Relaxed crystal structures

PaPt (Cmcm), relaxed in r2SCAN:
{"group": "Cmcm", "cell": {"a": 4.207, "b": 10.143, "c": 4.203}, "sites": [["Pa", "4c", 0, 0.1287, 0.25], ["Pt", "4c", 0, 0.3982, 0.25]]}

PaPt (Pm-3m), relaxed in r2SCAN:
{"group": "Pm-3m", "cell": {"a": 3.5}, "sites": [["Pa", "1a", 0, 0, 0], ["Pt", "1b", 0.5, 0.5, 0.5]]}

KPt (Pm-3m), relaxed in r2SCAN:
{"group": "Pm-3m", "cell": {"a": 3.65}, "sites": [["K", "1a", 0, 0, 0], ["Pt", "1b", 0.5, 0.5, 0.5]]}

CoPt (I41/amd), relaxed in r2SCAN:
{"group": "I4_1/amd", "origin": 1, "cell": {"a": 3.788, "c": 7.453}, "sites": [["Co", "4a", 0, 0, 0], ["Pt", "4b", 0, 0, 0.5]]}

FePt (Pmma), relaxed in r2SCAN:
{"group": "Pmma", "cell": {"a": 4.456, "b": 2.716, "c": 4.627}, "sites": [["Fe", "2e", 0.25, 0, 0.1864], ["Pt", "2f", 0.25, 0.5, 0.6902]]}
